Relaxed structures: Pm-3m TmAu(110) on R-3c ScBO3(10-11)

3 cells of TmAu(110) on 2 of ScBO3(10-11), with [1-10] along [1-210]; the film is strained by +0.1% and −4.0% in the plane and +2.1% along its normal. The learned potential PET-MAD placed the film on the substrate, for up to three pairs of terminations. DFT then relaxed up to 6 Å on each side of the interface, with the rest of the substrate held and the rest of the film rigid, and the same atoms of each slab alone.

The interface (15 Au, 20 B, 60 O, 20 Sc and 15 Tm atoms), relaxed in r2SCAN+rVV10:
130
Lattice="4.7643 0 0 0 10.5346 0 0 0 46.08" pbc="T T F"
O 4.233 5.876 6.829
O 1.513 3.309 7.247
Sc 2.425 5.129 7.247
O 3.589 2.131 7.574
B 0.049 6.616 7.816
O 1.433 6.833 7.751
B 2.309 2.34 7.89
Sc 0.041 2.993 8.842
O 0.797 9.499 8.76
O 3.239 4.448 8.932
O 4.107 7.061 8.924
O 1.704 1.785 9.015
Sc 2.354 8.349 9.009
O 1.065 4.731 9.817
B 0.068 9.894 9.819
O 3.444 9.941 9.781
B 2.421 4.713 9.992
O 4.071 2.249 10.695
O 1.694 7.486 10.724
Sc 2.388 0.946 10.806
Sc 4.756 6.229 10.85
O 0.696 10.229 11.024
O 3.049 5.048 11.154
O 1.379 2.561 11.836
O 3.761 7.825 11.835
B 0 2.549 11.851
B 2.389 7.81 11.878
O 3.072 0.137 12.697
O 0.69 5.405 12.697
Sc 2.382 4.13 12.854
Sc 0 9.398 12.854
O 4.075 2.856 13.011
O 1.692 8.123 13.011
O 1.003 0.449 13.85
B 2.382 0.449 13.85
B 0 5.716 13.85
O 3.385 5.716 13.85
O 1.692 3.31 14.688
O 4.075 8.577 14.688
Sc 0 2.035 14.845
Sc 2.382 7.303 14.845
O 3.072 0.761 15.003
O 0.69 6.028 15.003
B 2.382 3.622 15.841
O 3.761 3.622 15.841
B 0 8.889 15.841
O 1.379 8.889 15.841
O 0.69 1.215 16.68
O 3.072 6.482 16.68
Sc 0 5.208 16.837
Sc 2.382 10.475 16.837
O 1.692 3.933 16.994
O 4.075 9.201 16.994
B 0 1.526 17.832
O 3.385 1.526 17.832
O 1.003 6.794 17.832
B 2.382 6.794 17.832
O 4.075 4.387 18.671
O 1.692 9.654 18.671
Sc 2.382 3.113 18.828
Sc 0 8.38 18.828
O 0.69 1.838 18.986
O 3.072 7.106 18.986
B 0 4.699 19.824
O 1.379 4.699 19.824
B 2.382 9.966 19.824
O 3.761 9.966 19.824
O 3.072 2.292 20.662
O 0.69 7.559 20.662
Sc 0 1.018 20.82
Sc 2.382 6.285 20.82
O 4.075 5.011 20.977
O 1.692 10.278 20.977
O 1.011 2.545 21.828
B 2.392 2.567 21.834
O 3.38 7.892 21.82
B 4.756 7.897 21.799
O 1.712 5.357 22.515
O 4.066 0.242 22.8
Sc 4.75 4.118 22.763
Sc 2.392 9.508 22.86
O 3.076 2.857 22.983
O 0.683 8.23 22.95
B 2.377 5.724 23.65
O 3.755 5.745 23.726
O 1.366 0.452 23.968
B 4.75 0.515 23.979
O 0.758 3.451 24.648
O 1.635 6.084 24.725
Sc 4.738 7.347 24.686
O 3.009 8.665 24.654
Sc 2.354 2.054 24.918
O 4.12 0.867 25.162
O 3.349 3.728 25.541
B 4.693 3.941 25.618
B 2.49 8.096 25.796
O 1.169 8.158 26.189
O 3.417 7.194 26.368
Sc 2.386 5.263 26.508
O 0.303 4.822 26.625
Tm 4.647 0.612 27.387
Au 2.27 2.232 28.001
Tm 4.76 7.727 28.189
Au 2.396 9.667 28.584
Tm 0.034 3.98 28.668
Au 2.397 6.047 29.023
Au 0.071 9.744 30.57
Tm 2.475 0.986 30.7
Au 0.037 6.202 31.031
Tm 2.434 8.047 31.025
Tm 2.441 4.36 31.144
Au 0.092 2.612 31.261
Tm 0.064 0.817 33.519
Au 2.446 2.573 33.519
Tm 0.064 4.328 33.519
Au 2.446 6.084 33.519
Tm 0.064 7.84 33.519
Au 2.446 9.596 33.519
Tm 2.443 0.823 36.095
Tm 2.443 4.335 36.095
Tm 2.443 7.846 36.095
Au 0.061 2.581 36.414
Au 0.061 6.093 36.414
Au 0.061 9.604 36.414
Au 2.441 2.582 38.51
Au 2.441 6.093 38.51
Au 2.441 9.605 38.51
Tm 0.059 0.826 38.921
Tm 0.059 4.338 38.921
Tm 0.059 7.85 38.921

The slab of R-3c ScBO3(10-11) alone (20 B, 60 O and 20 Sc atoms), relaxed in r2SCAN+rVV10:
100
Lattice="4.7643 0 0 0 10.5346 0 0 0 33.6" pbc="T T F"
O 4.233 5.876 6.792
O 1.513 3.309 7.21
Sc 2.425 5.129 7.21
O 3.589 2.131 7.537
O 1.433 6.833 7.714
B 0.049 6.616 7.779
B 2.309 2.34 7.853
O 0.797 9.499 8.723
Sc 0.041 2.993 8.805
O 3.239 4.448 8.894
O 4.107 7.061 8.887
O 1.704 1.785 8.978
Sc 2.354 8.349 8.972
O 3.444 9.941 9.744
O 1.065 4.731 9.78
B 0.068 9.894 9.782
B 2.421 4.713 9.955
O 4.071 2.249 10.658
O 1.694 7.486 10.687
Sc 2.388 0.946 10.769
Sc 4.756 6.229 10.812
O 0.696 10.229 10.987
O 3.049 5.048 11.117
B 0 2.549 11.814
O 1.379 2.561 11.799
B 2.389 7.81 11.841
O 3.761 7.825 11.798
O 3.072 0.137 12.659
O 0.69 5.405 12.659
Sc 2.382 4.13 12.817
Sc 0 9.398 12.817
O 4.075 2.856 12.974
O 1.692 8.123 12.974
O 1.003 0.449 13.812
B 2.382 0.449 13.812
B 0 5.716 13.812
O 3.385 5.716 13.812
O 1.692 3.31 14.651
O 4.075 8.577 14.651
Sc 0 2.035 14.808
Sc 2.382 7.303 14.808
O 3.072 0.761 14.966
O 0.69 6.028 14.966
B 2.382 3.622 15.804
O 3.761 3.622 15.804
B 0 8.889 15.804
O 1.379 8.889 15.804
O 0.69 1.215 16.642
O 3.072 6.482 16.642
Sc 0 5.208 16.8
Sc 2.382 10.475 16.8
O 1.692 3.933 16.957
O 4.075 9.201 16.957
B 0 1.526 17.795
O 3.385 1.526 17.795
O 1.003 6.794 17.795
B 2.382 6.794 17.795
O 4.075 4.387 18.634
O 1.692 9.654 18.634
Sc 2.382 3.113 18.791
Sc 0 8.38 18.791
O 0.69 1.838 18.948
O 3.072 7.106 18.948
B 0 4.699 19.787
O 1.379 4.699 19.787
B 2.382 9.966 19.787
O 3.761 9.966 19.787
O 3.072 2.292 20.625
O 0.69 7.559 20.625
Sc 0 1.018 20.782
Sc 2.382 6.285 20.782
O 4.075 5.011 20.94
O 1.692 10.278 20.94
O 1.003 2.589 21.802
B 2.377 2.606 21.76
O 3.384 7.855 21.799
B 4.763 7.868 21.785
O 1.715 5.371 22.49
O 4.069 0.188 22.613
Sc 0.01 4.183 22.783
Sc 2.374 9.472 22.829
O 3.069 2.933 22.914
O 0.692 8.165 22.942
B 2.346 5.702 23.653
B 4.696 0.528 23.818
O 3.705 5.684 23.819
O 1.321 0.479 23.857
Sc 2.406 2.072 24.637
O 3.067 8.634 24.612
O 0.657 3.365 24.706
O 1.535 5.972 24.717
Sc 4.722 7.416 24.8
O 3.968 0.932 24.877
B 2.457 8.081 25.737
B 4.716 3.818 25.809
O 3.329 3.595 25.875
O 1.177 8.295 26.056
Sc 2.353 5.29 26.407
O 3.26 7.112 26.376
O 0.526 4.569 26.794

The strained slab of Pm-3m TmAu(110) alone (15 Au and 15 Tm atoms), relaxed in r2SCAN+rVV10:
30
Lattice="4.7643 0 0 0 10.5346 0 0 0 24" pbc="T T F"
Tm 0.057 0.792 6.863
Tm 0.057 4.303 6.863
Tm 0.057 7.815 6.863
Au 2.439 2.547 7.196
Au 2.439 6.059 7.196
Au 2.439 9.571 7.196
Au 0.058 2.549 9.359
Au 0.058 6.06 9.359
Au 0.058 9.572 9.359
Tm 2.44 0.792 9.493
Tm 2.44 4.304 9.493
Tm 2.44 7.815 9.493
Tm 0.06 0.787 11.984
Au 2.442 2.542 11.984
Tm 0.06 4.298 11.984
Au 2.442 6.054 11.984
Tm 0.06 7.81 11.984
Au 2.442 9.566 11.984
Tm 2.439 0.793 14.56
Tm 2.439 4.304 14.56
Tm 2.439 7.816 14.56
Au 0.057 2.551 14.879
Au 0.057 6.062 14.879
Au 0.057 9.574 14.879
Au 2.437 2.551 16.975
Au 2.437 6.063 16.975
Au 2.437 9.575 16.975
Tm 0.055 0.796 17.386
Tm 0.055 4.308 17.386
Tm 0.055 7.819 17.386
